Relaxed crystal structures

HfN (P63/mmc), no spin, relaxed in r2SCAN:
{"group": "P6_3/mmc", "cell": {"a": 3.17, "c": 10.675}, "sites": [["Hf", "2a", 0, 0, 0], ["Hf", "2d", "1/3", "2/3", 0.75], ["N", "4f", "1/3", "2/3", 0.1179]]}

Ti6NbN7 (R-3), no spin, relaxed in r2SCAN:
{"group": "R-3", "cell": {"a": 7.964, "c": 7.389}, "sites": [["Nb", "3a", 0, 0, 0], ["Ti", "18f", 0.4285, 0.1442, -0.0021], ["N", "3b", 0, 0, 0.5], ["N", "18f", 0.424, 0.1382, 0.5042]]}

Ti6NbN7 (R-3), relaxed in r2SCAN:
{"group": "R-3", "cell": {"a": 7.964, "c": 7.389}, "sites": [["Nb", "3a", 0, 0, 0], ["Ti", "18f", 0.4285, 0.1442, -0.0021], ["N", "3b", 0, 0, 0.5], ["N", "18f", 0.424, 0.1382, 0.5042]]}

Ti7WN8 (Fm-3m), relaxed in PBEsol:
{"group": "Fm-3m", "cell": {"a": 8.429}, "sites": [["W", "4a", 0, 0, 0], ["Ti", "4b", 0.5, 0.5, 0.5], ["Ti", "24d", 0, 0.25, 0.25], ["N", "24e", 0.2527, 0, 0], ["N", "8c", 0.25, 0.25, 0.25]]}

Ti7MoN8 (R3m), no spin, relaxed in r2SCAN:
{"group": "R3m", "cell": {"a": 6.012, "c": 14.648}, "sites": [["Mo", "3a", 0, 0, 0.008], ["Ti", "3a", 0, 0, 0.498], ["Ti", "9b", 0.4995, 0.5005, -0.0012], ["Ti", "9b", 0.8364, 0.1636, 0.1615], ["N", "3a", 0, 0, 0.2478], ["N", "3a", 0, 0, 0.748], ["N", "9b", 0.1741, 0.8259, 0.0839], ["N", "9b", 0.8326, 0.1674, 0.9147]]}

Ti7MoN8 (R3m), relaxed in r2SCAN:
{"group": "R3m", "cell": {"a": 6.013, "c": 14.644}, "sites": [["Mo", "3a", 0, 0, 0.008], ["Ti", "3a", 0, 0, 0.4979], ["Ti", "9b", 0.4995, 0.5005, -0.0012], ["Ti", "9b", 0.8365, 0.1635, 0.1613], ["N", "3a", 0, 0, 0.2477], ["N", "3a", 0, 0, 0.7479], ["N", "9b", 0.1742, 0.8258, 0.0839], ["N", "9b", 0.8327, 0.1673, 0.9146]]}

Ti7NbN8 (P63/mmc), relaxed in r2SCAN:
{"group": "P6_3/mmc", "cell": {"a": 2.992, "c": 39.724}, "sites": [["Ti", "2a", 0, 0, 0], ["Ti", "4f", "2/3", "1/3", 0.0614], ["Ti", "4f", "1/3", "2/3", 0.1234], ["Ti", "4e", 0, 0, 0.1834], ["Nb", "2d", "2/3", "1/3", 0.25], ["N", "4f", "1/3", "2/3", 0.0309], ["N", "4e", 0, 0, 0.0921], ["N", "4f", "2/3", "1/3", 0.1541], ["N", "4f", "1/3", "2/3", 0.2157]]}

Ti7NbN8 (R-3m), relaxed in r2SCAN:
{"group": "R-3m", "cell": {"a": 2.99, "c": 119.277}, "sites": [["Nb", "6c", 0, 0, 0.3451], ["Ti", "6c", 0, 0, 0.2995], ["Ti", "6c", 0, 0, 0.0538], ["Ti", "6c", 0, 0, 0.4079], ["Ti", "6c", 0, 0, 0.2384], ["Ti", "6c", 0, 0, 0.1155], ["Ti", "6c", 0, 0, 0.4692], ["Ti", "6c", 0, 0, 0.1768], ["N", "3a", 0, 0, 0], ["N", "3b", 0, 0, 0.5], ["N", "6c", 0, 0, 0.0231], ["N", "6c", 0, 0, 0.3769], ["N", "6c", 0, 0, 0.2691], ["N", "6c", 0, 0, 0.0847], ["N", "6c", 0, 0, 0.4385], ["N", "6c", 0, 0, 0.2077], ["N", "6c", 0, 0, 0.1462]]}
